Relaxed surfaces of Ga2InAlO6 (Cm)

Miller indices refer to the conventional cell with roughly a = 12.6 Å, b = 3.1 Å, c = 5.9 Å, beta = 103.0°. A slab's termination, or an adsorbate's site, needn't be the most stable one. Unless it was free, the lattice is the bulk crystal's, which may come from another functional.

A (010) slab (5 Al, 10 Ga, 5 In and 30 O atoms), relaxed in r2SCAN with the first 10 atoms held:
50
Lattice="5.9176 0 0 -2.8593 12.074 0 0 0 20.5201" pbc="T T F"
Ga 1.527 1.219 10.26
O 3.246 1.878 10.26
O -0.184 1.989 10.26
In 0.092 4.152 10.26
O 3.095 6.008 10.26
O 0.043 6.248 10.26
Al 2.938 7.894 10.26
O 3.066 9.873 10.26
O 0.077 10.018 10.26
Ga 1.594 11.029 10.26
O 0.384 2.407 6.523
O -0.05 10.196 6.988
In 0.118 4.317 7.074
O 0.027 6.276 7.094
O 2.999 9.607 7.091
O 3.031 6.145 7.214
O 3.525 1.87 7.25
Ga 1.793 1.754 7.373
Ga 1.566 10.664 7.387
Al 2.977 7.836 7.584
O 1.454 0.377 8.626
Ga 3.055 5.017 8.633
In -1.335 10.274 8.584
O 4.567 3.828 8.672
O 1.567 3.879 8.667
Ga 0.069 7.165 8.659
O 1.782 11.996 8.688
Al 4.352 1.85 8.795
O 1.718 7.994 8.838
O -1.594 8.067 8.803
Al 4.352 1.85 11.725
O 1.718 7.994 11.682
O -1.594 8.067 11.717
O 4.567 3.828 11.848
O 1.782 11.996 11.832
O 1.454 0.377 11.894
O 1.567 3.879 11.853
Ga 3.055 5.017 11.887
Ga 0.069 7.165 11.861
In -1.335 10.274 11.937
Al 2.977 7.836 12.936
Ga 1.793 1.754 13.147
Ga 1.566 10.664 13.133
O 3.525 1.87 13.27
O 3.031 6.145 13.306
In 0.118 4.317 13.446
O 0.027 6.276 13.426
O 2.999 9.607 13.429
O -0.05 10.196 13.533
O 0.384 2.407 13.997

A (010) slab with OH added as an adsorbate (5 Al, 10 Ga, 1 H, 5 In and 31 O atoms, net moment 0.6 μB), relaxed in r2SCAN with the first 30 atoms held:
52
Lattice="5.9176 0 0 -2.8593 12.074 0 0 0 20.5201" pbc="T T F"
O 0.384 2.407 5.273
O -0.05 10.196 5.738
In 0.118 4.317 5.824
O 0.027 6.276 5.844
O 2.999 9.607 5.841
O 3.525 1.87 6
O 3.031 6.145 5.964
Ga 1.793 1.754 6.123
Ga 1.566 10.664 6.137
Al 2.977 7.836 6.334
In -1.335 10.274 7.334
O 1.454 0.377 7.376
O 4.567 3.828 7.422
O 1.567 3.879 7.417
Ga 3.055 5.017 7.383
Ga 0.069 7.165 7.409
O 1.782 11.996 7.438
Al 4.352 1.85 7.545
O 1.718 7.994 7.588
O -1.594 8.067 7.553
Ga 1.527 1.219 9.01
O 3.246 1.878 9.01
O -0.184 1.989 9.01
In 0.092 4.152 9.01
O 3.095 6.008 9.01
O 0.043 6.248 9.01
Al 2.938 7.894 9.01
O 3.066 9.873 9.01
O 0.077 10.018 9.01
Ga 1.594 11.029 9.01
O 1.336 0.104 10.45
O 1.743 7.913 10.455
O -1.544 8.012 10.48
O 4.388 3.874 10.563
O 1.441 4.11 10.611
Ga 2.974 5.085 10.637
Ga 0.099 7.099 10.627
O 1.7 12.065 10.591
Al 4.24 1.874 10.652
In -1.122 10.151 10.764
Al 3.008 7.862 11.698
O 2.916 1.792 11.933
Ga 1.249 1.098 12.007
O -0.237 2.196 11.979
In -0.047 4.218 12.078
O 3.074 6.167 12.124
Ga 1.869 10.954 12.129
O 0.002 6.209 12.227
O 3.111 9.546 12.188
O 0.184 10.4 12.368
O -2.601 11.944 13.114
H -2.047 11.206 13.415

A (010) slab with OH added as an adsorbate (5 Al, 10 Ga, 1 H, 5 In and 31 O atoms, net moment 0.8 μB), relaxed in r2SCAN with the first 30 atoms held:
52
Lattice="5.9176 0 0 -2.8593 12.074 0 0 0 20.5201" pbc="T T F"
O 0.384 2.407 5.273
O -0.05 10.196 5.738
In 0.118 4.317 5.824
O 0.027 6.276 5.844
O 2.999 9.607 5.841
O 3.525 1.87 6
O 3.031 6.145 5.964
Ga 1.793 1.754 6.123
Ga 1.566 10.664 6.137
Al 2.977 7.836 6.334
In -1.335 10.274 7.334
O 1.454 0.377 7.376
O 4.567 3.828 7.422
O 1.567 3.879 7.417
Ga 3.055 5.017 7.383
Ga 0.069 7.165 7.409
O 1.782 11.996 7.438
Al 4.352 1.85 7.545
O 1.718 7.994 7.588
O -1.594 8.067 7.553
Ga 1.527 1.219 9.01
O 3.246 1.878 9.01
O -0.184 1.989 9.01
In 0.092 4.152 9.01
O 3.095 6.008 9.01
O 0.043 6.248 9.01
Al 2.938 7.894 9.01
O 3.066 9.873 9.01
O 0.077 10.018 9.01
Ga 1.594 11.029 9.01
O 4.671 0.059 10.373
Al 4.385 1.845 10.395
O 1.629 3.814 10.437
Ga 3.134 4.857 10.542
O 1.497 0.323 10.555
O 1.867 7.879 10.56
O 4.636 3.689 10.656
Ga 0.175 7.088 10.673
O -1.455 8.105 10.774
In -1.351 10.307 10.788
Al 3.071 7.525 11.878
O 3.827 1.526 12.122
O 3.132 5.807 12.056
O 0.133 5.943 12.092
Ga 2.032 0.936 12.247
In 0.438 3.956 12.18
Ga 1.589 11.708 12.163
O 3.099 10.751 12.395
O -0.144 11.199 12.499
O 0.835 2.125 12.89
O 2.875 8.403 13.334
H 3.136 9.338 13.406

A (010) slab with OH added as an adsorbate (5 Al, 10 Ga, 1 H, 5 In and 31 O atoms, net moment 1 μB), relaxed in r2SCAN with the first 30 atoms held:
52
Lattice="5.9176 0 0 -2.8593 12.074 0 0 0 20.5201" pbc="T T F"
O 0.384 2.407 5.273
O -0.05 10.196 5.738
In 0.118 4.317 5.824
O 0.027 6.276 5.844
O 2.999 9.607 5.841
O 3.525 1.87 6
O 3.031 6.145 5.964
Ga 1.793 1.754 6.123
Ga 1.566 10.664 6.137
Al 2.977 7.836 6.334
In -1.335 10.274 7.334
O 1.454 0.377 7.376
O 4.567 3.828 7.422
O 1.567 3.879 7.417
Ga 3.055 5.017 7.383
Ga 0.069 7.165 7.409
O 1.782 11.996 7.438
Al 4.352 1.85 7.545
O 1.718 7.994 7.588
O -1.594 8.067 7.553
Ga 1.527 1.219 9.01
O 3.246 1.878 9.01
O -0.184 1.989 9.01
In 0.092 4.152 9.01
O 3.095 6.008 9.01
O 0.043 6.248 9.01
Al 2.938 7.894 9.01
O 3.066 9.873 9.01
O 0.077 10.018 9.01
Ga 1.594 11.029 9.01
O 1.718 7.975 10.437
O -1.615 8.059 10.458
O 1.468 0.337 10.624
Al 4.446 1.827 10.565
O 1.503 3.932 10.625
O 4.46 3.912 10.577
Ga 2.99 5.05 10.626
Ga 0.051 7.191 10.598
O 1.794 11.942 10.596
In -1.34 10.291 10.682
Al 2.975 7.869 11.694
O 3.28 1.643 11.932
Ga 1.548 1.908 11.911
O -0.219 2.135 11.881
Ga 1.545 10.628 11.878
O 3.007 6.167 12.095
In 0.003 4.269 12.192
O -0.031 6.279 12.164
O 3.002 9.604 12.202
O -0.038 10.04 12.25
O 1.417 3.271 13.429
H 2.205 3.772 13.665

A (010) slab with OH added as an adsorbate (5 Al, 10 Ga, 1 H, 5 In and 31 O atoms, net moment 1 μB), relaxed in r2SCAN with the first 30 atoms held:
52
Lattice="5.9176 0 0 -2.8593 12.074 0 0 0 20.5201" pbc="T T F"
O 0.384 2.407 5.273
O -0.05 10.196 5.738
In 0.118 4.317 5.824
O 0.027 6.276 5.844
O 2.999 9.607 5.841
O 3.525 1.87 6
O 3.031 6.145 5.964
Ga 1.793 1.754 6.123
Ga 1.566 10.664 6.137
Al 2.977 7.836 6.334
In -1.335 10.274 7.334
O 1.454 0.377 7.376
O 4.567 3.828 7.422
O 1.567 3.879 7.417
Ga 3.055 5.017 7.383
Ga 0.069 7.165 7.409
O 1.782 11.996 7.438
Al 4.352 1.85 7.545
O 1.718 7.994 7.588
O -1.594 8.067 7.553
Ga 1.527 1.219 9.01
O 3.246 1.878 9.01
O -0.184 1.989 9.01
In 0.092 4.152 9.01
O 3.095 6.008 9.01
O 0.043 6.248 9.01
Al 2.938 7.894 9.01
O 3.066 9.873 9.01
O 0.077 10.018 9.01
Ga 1.594 11.029 9.01
O -1.611 8.078 10.417
O 1.452 0.207 10.529
O 1.732 7.908 10.501
Al 4.4 1.854 10.647
O 4.477 3.885 10.603
Ga 3.012 5.036 10.63
Ga 0.039 7.185 10.563
O 1.707 11.962 10.617
O 1.4 4.184 10.72
In -1.302 10.229 10.66
Al 3.043 7.9 11.702
Ga 1.56 1.551 11.806
O -0.119 2.057 11.92
Ga 1.556 10.629 11.885
O 3.219 1.933 12.003
O 3.24 6.2 12.096
O -0.322 6.319 12.145
O 3.026 9.618 12.201
In -0.102 4.189 12.308
O -0.022 10.023 12.262
O 0.519 3.938 14.179
H 0.728 4.774 14.606

A (010) slab (5 Al, 10 Ga, 5 In and 30 O atoms), relaxed in r2SCAN with the first 30 atoms held:
50
Lattice="5.9176 0 0 -2.8593 12.074 0 0 0 20.5201" pbc="T T F"
O 0.384 2.407 5.273
O -0.05 10.196 5.738
In 0.118 4.317 5.824
O 0.027 6.276 5.844
O 2.999 9.607 5.841
O 3.525 1.87 6
O 3.031 6.145 5.964
Ga 1.793 1.754 6.123
Ga 1.566 10.664 6.137
Al 2.977 7.836 6.334
In -1.335 10.274 7.334
O 1.454 0.377 7.376
O 4.567 3.828 7.422
O 1.567 3.879 7.417
Ga 3.055 5.017 7.383
Ga 0.069 7.165 7.409
O 1.782 11.996 7.438
Al 4.352 1.85 7.545
O 1.718 7.994 7.588
O -1.594 8.067 7.553
Ga 1.527 1.219 9.01
O 3.246 1.878 9.01
O -0.184 1.989 9.01
In 0.092 4.152 9.01
O 3.095 6.008 9.01
O 0.043 6.248 9.01
Al 2.938 7.894 9.01
O 3.066 9.873 9.01
O 0.077 10.018 9.01
Ga 1.594 11.029 9.01
O 1.723 7.977 10.446
O 4.467 3.866 10.545
O -1.593 8.043 10.469
O 1.425 0.263 10.571
Al 4.379 1.87 10.612
O 1.492 3.937 10.632
Ga 2.983 5.045 10.631
Ga 0.072 7.15 10.619
O 1.726 11.986 10.622
In -1.321 10.22 10.678
Al 2.986 7.825 11.701
Ga 1.606 1.676 11.756
Ga 1.557 10.608 11.873
O 3.287 1.942 12.032
O -0.054 2.225 12.136
In -0.056 4.305 12.104
O 3.068 6.139 12.078
O 0.068 6.265 12.204
O 3.008 9.583 12.198
O -0.049 10.116 12.289

A (010) slab with OH added as an adsorbate (5 Al, 10 Ga, 1 H, 5 In and 31 O atoms, net moment 1 μB), relaxed in HSE06+D4 with the first 30 atoms held:
52
Lattice="5.9176 0 0 -2.8593 12.074 0 0 0 20.5201" pbc="T T F"
O 0.384 2.407 5.273
O -0.05 10.196 5.738
In 0.118 4.317 5.824
O 0.027 6.276 5.844
O 2.999 9.607 5.841
O 3.525 1.87 6
O 3.031 6.145 5.964
Ga 1.793 1.754 6.123
Ga 1.566 10.664 6.137
Al 2.977 7.836 6.334
In -1.335 10.274 7.334
O 1.454 0.377 7.376
O 4.567 3.828 7.422
O 1.567 3.879 7.417
Ga 3.055 5.017 7.383
Ga 0.069 7.165 7.409
O 1.782 11.996 7.438
Al 4.352 1.85 7.545
O 1.718 7.994 7.588
O -1.594 8.067 7.553
Ga 1.527 1.219 9.01
O 3.246 1.878 9.01
O -0.184 1.989 9.01
In 0.092 4.152 9.01
O 3.095 6.008 9.01
O 0.043 6.248 9.01
Al 2.938 7.894 9.01
O 3.066 9.873 9.01
O 0.077 10.018 9.01
Ga 1.594 11.029 9.01
O 1.374 0.107 10.447
O 1.732 7.93 10.434
Al 4.366 1.886 10.509
O -1.551 8.015 10.474
O 4.554 0.003 10.591
O 4.372 3.835 10.551
O 1.458 4.02 10.598
Ga 2.954 5.083 10.618
Ga 0.098 7.097 10.622
In -1.167 10.12 10.713
Al 2.991 7.815 11.677
O 2.908 1.671 11.932
Ga 1.112 1.014 11.994
O -0.253 2.213 11.961
In -0.051 4.259 12.034
O 3.067 6.141 12.081
Ga 1.797 10.892 12.091
O 0.044 6.206 12.2
O 3.054 9.522 12.158
O 0.085 10.477 12.341
O -2.669 11.892 13.118
H -2.105 11.144 13.366

A (010) slab (5 Al, 10 Ga, 5 In and 30 O atoms), relaxed in HSE06+D4 with the first 30 atoms held:
50
Lattice="5.9176 0 0 -2.8593 12.074 0 0 0 20.5201" pbc="T T F"
O 0.384 2.407 5.273
O -0.05 10.196 5.738
In 0.118 4.317 5.824
O 0.027 6.276 5.844
O 2.999 9.607 5.841
O 3.525 1.87 6
O 3.031 6.145 5.964
Ga 1.793 1.754 6.123
Ga 1.566 10.664 6.137
Al 2.977 7.836 6.334
In -1.335 10.274 7.334
O 1.454 0.377 7.376
O 4.567 3.828 7.422
O 1.567 3.879 7.417
Ga 3.055 5.017 7.383
Ga 0.069 7.165 7.409
O 1.782 11.996 7.438
Al 4.352 1.85 7.545
O 1.718 7.994 7.588
O -1.594 8.067 7.553
Ga 1.527 1.219 9.01
O 3.246 1.878 9.01
O -0.184 1.989 9.01
In 0.092 4.152 9.01
O 3.095 6.008 9.01
O 0.043 6.248 9.01
Al 2.938 7.894 9.01
O 3.066 9.873 9.01
O 0.077 10.018 9.01
Ga 1.594 11.029 9.01
O 1.717 7.993 10.422
Al 4.356 1.852 10.457
O -1.591 8.064 10.453
O 1.454 0.358 10.627
O 4.567 3.826 10.582
O 1.565 3.897 10.574
Ga 3.056 5.018 10.621
Ga 0.071 7.163 10.602
O 1.786 11.995 10.572
In -1.331 10.26 10.666
Al 2.981 7.833 11.663
Ga 1.801 1.707 11.891
Ga 1.571 10.659 11.86
O 3.526 1.866 11.994
O 3.035 6.149 12.034
O 0.029 6.251 12.149
In 0.128 4.303 12.159
O 3 9.602 12.151
O -0.048 10.208 12.25
O 0.4 2.401 12.71
